Relaxed structures: Cu(001) on C-ended WC(0001) (tungsten carbide structure)

The metal film is strained to fit the substrate, and the learned potential PET-MAD placed it. DFT then relaxed the substrate's upper half and the film's two nearest planes, with the rest of the film rigid.

The substrate's slab alone (21 C and 21 W atoms), relaxed in r2SCAN+rVV10:
42
Lattice="0 5.0345 0 -10.1734 -2.5173 0 0 0 24.7825" pbc="T T F"
W -8.72 0 5.5
W -5.814 0 5.5
W -2.907 -0.001 5.5
W 0 -0.001 5.5
W -7.267 2.517 5.5
W -4.36 2.517 5.5
W -1.454 2.517 5.5
C -7.267 -0.839 6.859
C -4.36 -0.839 6.859
C -8.72 1.678 6.859
C -5.814 1.678 6.859
C -2.907 1.678 6.859
C 0 1.678 6.859
C -1.453 4.195 6.859
W -8.72 0 8.296
W -5.813 0 8.296
W -2.907 0 8.296
W 0 0 8.296
W -7.267 2.517 8.296
W -4.36 2.517 8.296
W -1.453 2.517 8.296
C -7.267 -0.84 9.666
C -4.36 -0.84 9.666
C -8.72 1.678 9.666
C -5.813 1.678 9.666
C -2.907 1.678 9.666
C 0 1.678 9.666
C -1.453 4.195 9.666
W -8.721 0 11.188
W -5.815 0 11.188
W -2.908 0 11.188
W -0.001 0 11.188
W -7.268 2.518 11.188
W -4.361 2.518 11.188
W -1.455 2.518 11.188
C -7.269 -0.838 12.275
C -4.362 -0.838 12.275
C -8.723 1.679 12.275
C -5.816 1.679 12.275
C -2.909 1.679 12.275
C -0.002 1.679 12.275
C -1.456 4.197 12.275

The strained film alone (32 Cu atoms), relaxed in r2SCAN+rVV10:
32
Lattice="0 5.0345 0 -10.1734 -2.5173 0 0 0 24.7825" pbc="T T F"
Cu -9.071 -1.095 14.647
Cu -6.528 -1.095 14.647
Cu -9.071 1.423 14.647
Cu -6.528 1.423 14.647
Cu -3.984 1.423 14.647
Cu -1.441 1.423 14.647
Cu -3.984 3.94 14.647
Cu -1.441 3.94 14.647
Cu -7.799 0.164 16.367
Cu -5.256 0.164 16.367
Cu -2.713 0.164 16.367
Cu -0.169 0.164 16.367
Cu -7.799 2.682 16.367
Cu -5.256 2.682 16.367
Cu -2.713 2.682 16.367
Cu -0.169 2.682 16.367
Cu -9.07 -1.094 18.148
Cu -6.527 -1.094 18.148
Cu -9.07 1.423 18.148
Cu -6.527 1.423 18.148
Cu -3.983 1.423 18.148
Cu -1.44 1.423 18.148
Cu -3.983 3.941 18.148
Cu -1.44 3.941 18.148
Cu -7.798 0.165 19.928
Cu -5.255 0.165 19.928
Cu -2.711 0.165 19.928
Cu -0.168 0.165 19.928
Cu -7.798 2.682 19.928
Cu -5.255 2.682 19.928
Cu -2.711 2.682 19.928
Cu -0.168 2.682 19.928
